Relaxed structures from a DFT study of these cases:
- an O vacancy with 2 N in place of 2 O beside it near the interface of amorphous HfO2 on amorphous InGaZn4O7
- an O vacancy near the interface of amorphous HfO2 on amorphous InGaZn4O7

They can include metastable forms and reference structures, such as a clean host or a free molecule. Learned potentials proposed many of the starting structures, and made any amorphous part.

A periodic cell (Ga11Hf40In11N2O154Zn44, charge +4), relaxed in r2SCAN:
262
Lattice="11 0 0 0 11 0 0 0 26.5684" pbc="T T T"
O 4.431 8.657 0.074
O 2.986 6.492 0.62
O 10.966 7.157 0.58
In 1.423 2.59 0.865
O 6.758 8.977 0.933
O 9.697 9.515 0.925
Zn 0.093 10.847 1.026
Zn 7.326 7.131 1.132
O 1.895 10.039 1.141
O 6.172 5.572 1.327
Zn 2.864 8.406 1.347
O 5.207 0.01 1.494
Zn 5.903 1.834 1.466
O 1.305 4.547 1.481
In 7.968 10.526 1.632
Zn 4.38 5.968 1.948
Zn 3.319 0.101 2.023
O 10.804 1.604 2.016
Zn 10.127 7.917 2.212
O 7.732 1.466 2.326
O 2.589 1.856 2.455
Zn 5.503 9.182 2.501
O 5.309 3.304 2.553
O 8.835 4.132 2.678
Zn 6.874 4.373 2.722
Ga 9.244 2.369 2.791
O 8.37 7.26 2.805
O 4.22 7.814 2.779
Zn 1.421 5.187 3.254
O 3.411 5.438 3.622
O 7.012 9.953 3.593
Zn 0.934 1.818 3.699
O 0.035 6.473 3.671
In 3.663 3.213 3.756
O 10.225 9.134 3.938
O 3.944 10.52 3.881
In 8.984 5.697 4.136
Zn 5.717 0.21 4.382
O 1.649 3.508 4.427
O 9.884 1.835 4.513
Ga 3.659 7.114 4.476
O 2.151 8.297 4.522
Zn 8.153 8.684 4.51
O 7.018 4.832 4.635
Zn 10.078 10.905 4.716
Ga 0.368 7.904 4.789
O 1.223 0.267 5.025
O 4.956 2.024 5.006
Ga 2.692 10.006 5.072
Zn 6.31 3.3 5.489
O 8.172 7.147 5.688
O 5.006 7.357 5.682
Zn 0.919 4.603 5.929
O 9.934 4.894 5.87
Zn 9.46 3.003 6.109
Zn 6.442 6.084 6.111
O 8.812 10.326 6.089
O 2.19 5.952 6.428
O 5.938 10.818 6.382
Ga 1.112 1.292 6.595
O 10.993 7.854 6.579
O 7.675 2.361 6.748
Zn 5.298 8.952 6.745
Zn 4.592 1.266 6.757
O 3.275 9.506 6.768
Ga 7.622 0.445 6.941
O 0.348 2.905 6.913
O 5.283 4.452 6.876
In 9.379 6.483 7.332
Zn 10.096 9.471 7.342
O 2.773 1.107 7.361
Zn 3.62 5.185 7.477
O 0.085 0.16 7.651
Zn 1.797 7.437 7.654
O 7.552 5.439 7.988
O 6.3 8.268 8.342
Ga 2.574 10.358 8.315
In 6.498 3.567 8.429
O 5.124 1.952 8.536
Zn 0.594 3.815 8.685
O 10.652 5.514 8.724
O 7.656 0.214 8.762
O 9.35 8.303 8.764
O 1.442 8.953 8.834
O 3.436 6.785 8.871
O 2.546 4.02 8.951
Zn 3.232 2.226 9.238
Ga 0.134 0.815 9.376
Zn 4.575 8.257 9.408
O 4.145 10.156 9.432
Zn 5.716 0.412 9.519
In 6.657 6.368 9.617
O 1.952 0.642 9.74
O 10.653 2.504 9.759
In 7.676 9.259 9.789
O 5.274 4.772 10.029
In 10.899 8.834 10.31
O 7.251 3.012 10.439
O 10.041 10.774 10.381
In 3.225 5.399 10.454
Ga 10.196 5.804 10.454
Zn 8.174 1.28 10.56
O 8.355 6.034 10.887
O 5.975 7.903 10.861
O 0.455 6.988 11.114
O 6.808 10.884 11.067
O 3.936 1.855 11.181
In 3.196 10.77 11.275
Zn 5.509 3.278 11.431
O 8.885 8.798 11.535
Zn 10.699 2.485 11.692
Zn 8.281 4.191 11.669
O 10.313 4.427 11.704
O 1.484 9.662 11.877
O 3.636 6.745 12.118
O 2.209 4.517 12.154
Zn 1.994 7.831 12.201
Zn 9.325 10.556 12.27
N 9.059 1.522 12.418
Zn 2.613 2.622 12.364
O 4.482 9.586 12.432
Zn 8.248 7.283 12.553
Ga 5.096 7.802 12.561
O 0.964 1.675 12.94
Zn 6.294 10.565 12.853
Zn 0.429 5.408 13.021
N 5.086 3.884 13.21
O 6.504 6.923 13.445
Zn 3.527 5.133 13.543
O 7.943 4.03 13.585
Zn 1.02 10.703 13.636
O 1.342 7.011 13.829
O 5.128 0.687 13.91
O 9.581 6.586 13.851
O 10.188 9.917 13.904
Ga 9.016 2.569 14.011
O 7.222 9.541 14.224
Zn 6.322 4.965 14.252
O 2.883 2.737 14.377
Zn 10.725 8.07 14.359
Zn 4.111 10.09 14.4
O 10.602 3.957 14.453
O 4.527 8.098 14.653
O 2.278 9.595 14.737
Hf 4.727 2.336 14.898
Hf 0.971 2.492 15.053
O 9.728 1.634 15.417
Hf 9.261 5.292 15.4
O 3.069 5.65 15.388
Hf 2.577 7.639 15.434
Hf 8.771 10.31 15.405
O 1.158 0.649 15.512
Hf 6.523 7.892 15.486
O 7.332 5.947 15.635
O 5.3 4.07 15.924
O 8.489 8.377 16.134
O 0.667 7.991 16.182
O 7.535 0.65 16.339
O 8.227 3.756 16.258
O 4.697 1.325 16.587
O 1.739 3.317 16.733
O 10.266 10.022 16.682
O 5.82 9.307 16.847
Hf 1.366 10.23 16.915
O 5.483 6.73 17.03
O 9.871 6.034 17.115
Hf 3.321 4.67 17.173
O 2.945 8.816 17.157
Hf 8.753 2.085 17.372
Hf 6.666 4.814 17.449
Hf 10.134 8.041 17.533
Hf 5.92 0.252 17.673
O 1.964 0.701 18.084
Hf 4.575 8.11 18.141
O 10.265 3.53 18.169
O 2.93 6.284 18.231
O 10.265 1.05 18.33
O 7.328 3.086 18.445
O 4.899 4.295 18.424
Hf 0.952 2.319 18.546
O 0.389 9.383 18.698
O 7.688 0.567 18.846
O 7.763 5.978 18.788
O 8.758 8.769 18.914
O 4.865 10.008 18.976
O 2.374 3.859 19.138
Hf 9.625 5.158 19.245
O 5.245 1.594 19.33
O 0.232 6.808 19.264
Hf 9.437 10.659 19.615
O 5.655 7.502 19.811
Hf 4.237 3.285 20.093
Hf 1.852 5.728 20.069
Hf 7.706 7.702 20.269
Hf 7.263 2.112 20.391
Hf 1.158 8.874 20.443
O 0.73 2.044 20.548
O 8.696 3.746 20.516
Hf 4.455 0.052 20.603
O 2.779 7.601 20.601
O 2.485 10.376 20.635
O 0.028 4.702 20.758
O 9.049 1.211 20.861
O 9.032 6.456 21
O 5.926 3.536 21.127
O 10.948 10.433 21.087
O 3.411 1.741 21.22
O 3.573 5.025 21.173
O 8.42 9.586 21.294
O 6.288 0.545 21.429
Hf 10.122 2.797 21.583
Hf 4.736 7.445 21.659
Hf 1.658 0.784 21.915
O 4.795 9.496 21.899
O 0.016 8.042 22.071
O 6.782 8.005 22.133
O 1.433 5.986 22.321
Hf 10.264 5.958 22.516
O 5.785 5.948 22.635
O 7.815 2.559 22.713
Hf 6.724 10.039 22.677
Hf 9.996 9.912 22.9
O 10.883 1.208 22.983
O 1.759 3.246 22.951
Hf 6.542 4.128 22.999
Hf 2.958 4.71 23.122
O 1.608 9.784 23.079
O 10.35 3.991 23.229
O 3.611 7.352 23.355
O 8.31 5.487 23.525
Hf 1.584 7.751 23.492
O 8.361 10.92 23.585
O 4.643 3.546 23.653
O 8.904 8.286 23.78
O 2.41 1.016 23.859
Hf 7.156 7.136 24.107
O 5.765 0.671 24.254
Hf 0.582 2.512 24.52
O 10.991 6.765 24.501
O 6.139 8.945 24.478
Hf 7.75 1.504 24.66
O 2.475 5.718 24.826
O 10.796 9.74 24.832
Hf 4.078 1.938 24.862
Zn 9.152 4.149 24.887
O 7.206 3.596 25.024
O 9.546 2.197 25.124
Hf 1.876 10.459 25.145
O 5.653 6.136 25.246
O 2.173 8.42 25.314
Hf 3.952 7.168 25.448
O 2.443 2.967 25.623
Hf 9.872 8.146 25.686
O 3.726 0.109 25.807
O 0.015 4.143 25.756
O 8.182 7.083 25.942
Hf 5.605 10.228 26.028
O 0.795 0.973 26.056
O 7.35 0.37 26.315
Zn 5.961 4.461 26.284
O 5.207 2.662 26.398
Hf 1.115 5.702 26.402

A periodic cell (Ga11Hf40In11N2O154Zn44, charge +1, net moment 1 μB), relaxed in r2SCAN:
262
Lattice="11 0 0 0 11 0 0 0 26.5684" pbc="T T T"
O 4.343 8.544 0.143
O 10.923 7.067 0.507
O 2.935 6.408 0.632
O 9.686 9.429 0.819
In 1.401 2.459 0.852
O 6.698 8.885 0.934
Zn 0.119 10.721 1.018
Zn 7.306 7.039 1.051
O 6.135 5.477 1.3
Zn 5.876 1.713 1.421
Zn 2.803 8.284 1.425
O 1.263 4.429 1.452
O 1.81 9.882 1.457
O 5.133 10.909 1.502
In 7.948 10.405 1.568
O 10.808 1.484 2.015
Zn 4.381 5.944 1.972
Zn 10.131 7.863 2.139
Zn 3.279 10.988 2.092
O 7.743 1.335 2.294
O 2.558 1.765 2.464
Zn 5.47 9.063 2.535
O 5.334 3.129 2.59
O 8.853 4.005 2.61
Zn 6.867 4.241 2.653
O 8.398 7.16 2.729
Ga 9.245 2.241 2.773
O 4.145 7.726 2.877
Zn 1.43 5.096 3.204
O 3.409 5.33 3.612
O 0.088 6.452 3.609
O 7.02 9.859 3.575
Zn 0.924 1.716 3.729
In 3.672 3.104 3.741
O 10.206 9.107 3.882
O 3.973 10.51 3.93
In 9.004 5.595 4.027
Zn 5.77 0.183 4.353
O 1.645 3.426 4.393
O 9.886 1.742 4.515
Zn 8.192 8.604 4.462
O 7.058 4.687 4.582
Ga 3.505 6.971 4.598
Ga 0.351 7.896 4.739
O 2.139 8.323 4.674
Zn 10.095 10.819 4.821
O 4.928 1.97 5.099
Ga 2.732 10.02 5.135
O 1.238 0.254 5.185
Zn 6.301 3.23 5.538
O 8.133 7.038 5.609
O 4.943 7.314 5.682
O 9.985 4.834 5.765
Zn 6.392 6.055 5.849
Zn 1 4.559 5.867
Zn 9.504 2.947 6.093
O 2.325 5.941 6.242
O 8.949 10.138 6.225
O 6.088 10.745 6.313
O 10.944 7.774 6.511
Zn 5.41 8.913 6.654
Zn 4.566 1.013 6.767
Ga 1.071 1.29 6.758
O 7.778 2.225 6.787
O 3.536 9.838 6.801
O 0.37 2.96 6.937
Ga 7.743 0.291 6.993
O 5.494 4.542 6.951
In 9.389 6.389 7.195
Zn 3.74 5.225 7.423
O 2.735 1.202 7.568
Zn 10.371 9.375 7.574
Zn 1.572 7.146 7.743
O 10.865 0.324 7.778
O 7.937 5.161 8.228
O 6.353 8.107 8.232
O 5.235 1.913 8.438
In 6.716 3.42 8.426
Ga 2.656 10.389 8.426
O 0.021 5.825 8.582
O 1.383 8.973 8.562
Zn 0.636 3.973 8.668
O 2.622 4.12 8.787
O 3.373 6.81 8.823
O 9.398 7.993 8.843
O 7.586 10.94 8.801
Zn 3.349 2.36 9.121
Zn 4.586 8.241 9.267
Zn 5.812 0.367 9.439
Ga 0.058 0.924 9.532
In 6.7 6.281 9.464
O 4.179 10.12 9.55
In 7.811 9.087 9.696
O 1.794 0.303 9.885
O 10.89 2.668 9.874
O 5.294 4.777 10.002
Ga 10.154 6.507 10.133
In 3.257 5.419 10.402
O 7.367 3.072 10.525
O 10.155 10.654 10.516
In 0.806 9.348 10.581
O 5.922 7.818 10.695
O 8.339 6.328 10.863
O 3.841 2.118 10.991
O 0.311 7.469 11.199
Zn 5.44 3.341 11.337
O 5.998 0.316 11.372
O 10.429 4.959 11.354
Zn 8.581 4.363 11.465
Zn 0.392 3.331 11.607
In 3.87 10.977 11.608
Zn 7.43 1.65 11.783
O 8.096 9.228 11.752
O 2.163 4.451 11.921
O 3.799 6.573 12.18
O 2.039 9.937 12.181
Zn 9.367 10.796 12.242
Ga 5.351 7.553 12.399
Zn 2.721 2.516 12.498
Zn 8.322 7.47 12.531
Zn 0.254 6.024 12.797
Zn 2.789 8.275 12.772
O 4.649 9.215 12.88
Zn 6.689 10.249 12.878
O 0.823 2.043 12.984
N 5.614 3.391 13.275
N 8.118 0.845 13.382
O 8.377 3.94 13.356
O 6.561 6.789 13.546
O 3.783 0.767 13.607
Zn 2.873 5.294 13.565
O 9.73 7.022 13.745
O 10.386 10.056 13.746
Zn 1.266 0.005 13.768
O 1.659 7.163 13.787
Zn 6.738 4.829 13.942
Zn 0.19 8.393 14.29
Ga 8.37 2.408 14.435
O 2.922 3.197 14.35
O 0.05 4.735 14.523
O 7.143 9.246 14.453
Hf 4.66 2.286 14.816
Zn 4.101 10.083 14.803
Hf 0.83 2.861 14.964
O 2.048 9.523 15.083
Hf 8.89 9.964 15.209
O 3.101 5.704 15.389
O 1.207 0.948 15.508
Hf 9.715 5.914 15.491
O 9.884 2.442 15.574
O 7.615 5.57 15.646
Hf 6.691 7.587 15.627
O 4.441 8.265 15.62
O 5.077 0.598 15.943
Hf 2.433 7.556 15.885
O 7.342 2.859 16.006
O 8.712 7.947 16.042
O 0.379 7.204 16.063
O 4.861 3.755 16.197
O 8.059 0.295 16.366
O 10.518 9.635 16.399
O 1.624 3.488 16.749
O 5.623 6.5 16.99
Hf 1.323 10.549 17.008
Hf 3.27 4.685 17.127
O 6.38 9.05 17.12
Hf 6.487 4.643 17.308
Hf 8.83 2.09 17.371
Hf 6.22 0.024 17.473
O 9.753 5.94 17.549
O 2.627 8.999 17.505
Hf 10.288 7.963 17.708
O 3.044 6.587 17.762
Hf 4.581 8.148 17.899
O 10.463 0.915 18.052
O 2.195 0.978 18.085
O 10.134 3.406 18.338
Hf 0.961 2.446 18.494
O 7.629 3.409 18.542
O 4.832 4.447 18.534
O 8.723 8.774 18.749
O 0.234 9.584 18.741
O 4.819 10.103 18.658
O 7.754 0.721 18.76
O 7.446 6.008 18.852
O 2.297 4.047 19.13
O 5.297 1.69 19.207
Hf 9.071 4.925 19.335
O 0.555 7.129 19.294
Hf 9.508 10.639 19.556
O 5.487 7.637 19.708
Hf 4.216 3.325 20.071
Hf 7.593 7.743 20.121
Hf 4.405 0.067 20.342
Hf 1.668 5.704 20.272
Hf 1.173 8.856 20.39
O 2.465 10.403 20.446
O 0.797 2.079 20.484
Hf 7.216 2.064 20.463
O 9.119 1.287 20.727
O 10.843 4.775 20.67
O 2.699 7.533 20.781
O 8.503 3.753 20.934
O 8.939 6.508 20.883
O 3.423 1.701 21.139
O 5.864 3.512 21.121
O 8.509 9.532 21.096
O 10.958 10.429 21.101
O 6.245 0.412 21.248
O 3.519 5.022 21.203
Hf 10.221 2.809 21.558
Hf 4.668 7.414 21.589
Hf 1.671 0.741 21.836
O 4.62 9.515 21.771
O 0.01 7.994 22.006
O 6.693 8.102 22.071
O 1.328 5.863 22.35
O 5.789 5.925 22.544
Hf 10.072 5.995 22.542
O 7.478 2.272 22.725
Hf 9.808 9.757 22.74
Hf 6.363 10.094 22.76
O 10.888 1.256 22.87
O 1.731 3.222 22.919
O 1.762 9.7 22.948
Hf 6.562 4.068 22.996
Hf 2.964 4.651 23.144
O 10.287 3.983 23.215
O 3.593 7.218 23.336
Hf 1.581 7.69 23.401
O 8.218 5.428 23.46
O 8.201 10.719 23.535
O 8.931 8.021 23.584
O 4.625 3.487 23.665
O 2.36 0.982 23.789
Hf 7.054 7.081 23.98
O 5.636 0.491 24.192
Hf 0.54 2.439 24.483
O 10.988 6.681 24.465
O 5.937 8.804 24.488
Hf 7.729 1.417 24.634
O 10.763 9.614 24.631
Hf 4.032 1.87 24.873
Zn 9.14 4.058 24.924
O 2.465 5.629 24.851
O 9.535 1.998 25.012
O 7.227 3.516 24.997
Hf 1.827 10.383 24.968
O 5.602 6.033 25.179
O 2.15 8.369 25.239
Hf 3.921 7.1 25.445
O 2.385 2.881 25.604
Hf 9.857 8.047 25.589
O 10.959 4.037 25.757
O 8.13 7.083 25.83
O 3.621 10.997 25.782
O 0.79 0.832 26.022
Hf 5.494 10.108 26.091
Zn 5.919 4.35 26.239
O 7.24 0.278 26.28
O 5.143 2.535 26.361
Hf 1.086 5.595 26.382

A periodic cell (Ga11Hf40In11N2O154Zn44, charge -2), relaxed in r2SCAN:
262
Lattice="11 0 0 0 11 0 0 0 26.5684" pbc="T T T"
O 4.385 8.573 0.139
O 10.94 7.088 0.551
O 2.931 6.451 0.683
In 1.469 2.486 0.831
O 6.766 8.932 0.933
O 9.716 9.468 0.871
Zn 7.348 7.072 1.119
Zn 0.15 10.758 1.054
O 6.18 5.514 1.317
Zn 5.918 1.748 1.416
O 1.268 4.444 1.467
Zn 2.87 8.34 1.481
O 1.869 9.94 1.454
O 5.172 10.941 1.516
In 7.992 10.469 1.604
O 10.861 1.55 2.005
Zn 4.445 6.007 1.975
Zn 3.33 0.036 2.141
Zn 10.16 7.906 2.183
O 7.817 1.409 2.309
O 2.64 1.839 2.452
O 5.406 3.206 2.54
Zn 5.547 9.117 2.547
O 8.899 4.097 2.688
Zn 6.921 4.331 2.717
Ga 9.31 2.336 2.784
O 8.43 7.228 2.762
O 4.242 7.779 2.888
Zn 1.488 5.167 3.198
O 3.47 5.39 3.584
O 0.132 6.505 3.63
O 7.051 9.949 3.598
Zn 1.001 1.828 3.691
In 3.762 3.197 3.728
O 10.27 9.176 3.899
O 4.005 10.582 3.996
In 9.033 5.715 4.118
Zn 5.797 0.246 4.4
O 1.739 3.509 4.406
O 10.008 1.865 4.505
O 2.2 8.367 4.534
O 7.081 4.88 4.621
Ga 3.599 7.002 4.638
Zn 8.241 8.777 4.576
Ga 0.42 7.955 4.747
Zn 10.186 10.933 4.758
O 5.062 2.079 5.021
O 1.284 0.295 5.068
Ga 2.753 10.033 5.158
Zn 6.439 3.35 5.554
O 8.297 7.202 5.658
O 5.061 7.374 5.701
O 10.068 4.971 5.836
Zn 1.071 4.71 5.863
Zn 9.601 3.072 6.11
Zn 6.541 6.141 6.104
O 8.905 10.32 6.094
O 2.417 6.104 6.152
O 6.011 10.858 6.392
Ga 1.202 1.394 6.603
O 7.838 2.362 6.62
O 0.118 7.94 6.556
Zn 4.69 1.355 6.762
Zn 5.32 8.976 6.777
Ga 7.724 0.493 6.906
O 0.526 3.059 6.895
O 5.331 4.489 6.864
O 3.287 9.486 6.869
O 2.861 1.112 7.334
In 9.485 6.59 7.318
Zn 10.295 9.594 7.433
Zn 3.737 5.394 7.468
Zn 1.977 7.72 7.529
O 0.014 0.439 7.634
O 7.637 5.553 7.913
O 6.289 8.424 8.368
O 5.173 2.046 8.524
Ga 2.67 10.498 8.452
In 6.382 3.803 8.589
O 7.7 0.336 8.731
Zn 0.729 3.968 8.689
O 10.744 5.634 8.711
O 3.407 6.964 8.713
O 9.38 8.41 8.745
O 1.34 9.225 8.734
O 2.679 4.194 8.912
Zn 3.319 2.396 9.274
Ga 0.239 1.024 9.395
Zn 5.732 0.472 9.479
In 6.857 6.621 9.534
Zn 4.584 8.331 9.591
O 4.153 10.255 9.606
O 2.06 0.852 9.784
O 10.799 2.716 9.798
In 7.766 9.46 9.839
O 5.372 5.191 9.881
In 10.949 9.02 10.34
O 10.127 10.925 10.283
In 3.374 5.613 10.426
Zn 8.218 1.424 10.463
O 7.237 3.197 10.463
Ga 10.351 5.96 10.462
O 8.502 6.166 10.844
O 6.307 8.148 10.868
O 0.596 7.188 11.021
O 6.784 0.071 11.052
O 4.051 2.134 11.156
O 3.79 7.45 11.479
O 9.028 8.997 11.533
In 3.314 0.061 11.566
Zn 8.429 4.32 11.651
Zn 5.842 2.623 11.794
Zn 10.67 2.667 11.785
O 10.496 4.646 11.753
O 1.558 9.916 11.934
Zn 2.085 8.06 12.116
N 9.041 1.712 12.222
O 2.497 4.848 12.186
Zn 9.48 10.823 12.248
Zn 2.712 2.879 12.366
Zn 8.337 7.468 12.486
Ga 5.262 8.082 12.46
O 4.732 9.841 12.62
O 1.061 1.993 12.962
Zn 6.36 10.944 12.972
Zn 0.689 5.492 13.078
O 6.592 7.184 13.381
O 3.481 0.873 13.621
N 6.275 1.878 13.569
O 8.067 4.264 13.579
O 1.448 7.213 13.716
Zn 1.108 10.986 13.703
Ga 8.134 2.34 13.752
Zn 3.859 5.061 13.809
Zn 6.251 5.16 13.814
O 9.56 6.753 13.86
O 10.249 10.052 13.88
Zn 10.772 8.206 14.251
O 7.1 9.696 14.309
O 3.031 3.28 14.354
Zn 4.043 10.191 14.592
O 10.93 4.335 14.652
O 4.461 8.187 14.725
Hf 4.674 2.092 14.848
Hf 1.163 2.781 14.958
O 2.126 9.758 14.951
O 9.153 1.584 15.148
Hf 9.2 5.316 15.256
Hf 8.726 10.415 15.306
Hf 2.539 7.704 15.43
Hf 6.489 7.873 15.469
O 0.898 0.962 15.618
O 2.971 5.748 15.554
O 7.195 5.945 15.592
O 4.722 0.549 16.105
O 0.588 7.963 16.122
O 8.433 8.395 16.057
O 5.03 3.676 16.15
O 8.178 3.834 16.272
O 7.524 0.449 16.605
O 10.19 10.053 16.611
O 1.883 3.297 16.814
Hf 1.246 10.286 16.835
O 5.276 6.468 17.037
O 5.862 9.025 17.042
O 9.755 6.054 17.097
Hf 8.722 2.105 17.173
Hf 3.388 4.652 17.207
O 2.851 8.723 17.227
Hf 6.568 4.723 17.353
Hf 10.005 8.059 17.379
Hf 5.858 10.984 17.719
O 1.912 0.671 18.077
O 10.263 3.532 18.052
Hf 4.432 7.873 18.197
O 10.104 1.049 18.306
O 7.227 2.796 18.326
Hf 0.896 2.289 18.496
O 2.974 6.219 18.463
O 4.905 4.261 18.587
O 0.268 9.361 18.621
O 7.658 5.796 18.761
O 8.717 8.619 18.915
O 4.711 9.811 19.011
O 7.446 0.174 19.081
O 5.072 1.437 19.233
O 2.309 3.763 19.243
Hf 9.556 5.104 19.167
O 0.29 6.795 19.382
Hf 9.348 10.572 19.547
O 5.595 7.365 19.852
Hf 4.184 3.186 20.112
Hf 1.821 5.622 20.155
Hf 7.195 1.937 20.297
Hf 7.632 7.63 20.285
Hf 1.023 8.711 20.344
O 8.633 3.598 20.365
O 0.614 1.953 20.506
O 2.368 10.258 20.561
Hf 4.333 10.915 20.586
O 10.916 4.625 20.748
O 8.969 1.078 20.845
O 2.684 7.53 20.761
O 8.957 6.361 20.951
O 10.855 10.288 21.042
O 5.894 3.347 21.137
O 3.313 1.613 21.208
O 3.571 4.949 21.244
O 8.338 9.465 21.3
O 6.141 0.475 21.457
Hf 9.993 2.706 21.555
Hf 4.675 7.316 21.69
Hf 1.559 0.667 21.831
O 4.689 9.388 21.924
O 10.942 7.933 22.059
O 6.693 7.932 22.165
O 1.379 5.855 22.359
Hf 10.197 5.852 22.483
O 7.869 2.491 22.692
O 5.756 5.828 22.661
Hf 6.594 9.986 22.712
Hf 9.875 9.815 22.839
O 10.82 1.1 22.943
O 1.719 3.185 22.944
Hf 6.54 4.008 22.987
O 1.603 9.685 23.015
O 10.292 3.888 23.206
Hf 2.94 4.605 23.179
O 3.574 7.21 23.396
Hf 1.551 7.668 23.427
O 8.277 5.434 23.464
O 4.621 3.422 23.639
O 8.276 10.832 23.572
O 2.347 0.936 23.789
O 8.836 8.204 23.774
Hf 7.096 7.028 24.101
O 5.724 0.549 24.247
Hf 0.527 2.414 24.479
O 10.968 6.689 24.48
O 6.069 8.848 24.516
Hf 7.755 1.455 24.662
O 10.754 9.65 24.75
Hf 4.057 1.819 24.852
Zn 9.133 4.088 24.903
O 2.467 5.603 24.898
O 7.173 3.526 24.993
Hf 1.822 10.379 25.012
O 9.539 2.046 25.123
O 5.587 6.069 25.27
O 2.134 8.357 25.267
Hf 3.892 7.107 25.497
O 2.391 2.866 25.565
Hf 9.846 8.061 25.639
O 10.98 4.065 25.735
O 3.656 10.969 25.765
O 8.179 6.97 25.913
O 0.811 0.845 26.05
Hf 5.559 10.134 26.075
O 7.285 0.346 26.331
Zn 5.896 4.351 26.286
O 5.092 2.554 26.375
Hf 1.074 5.614 26.406
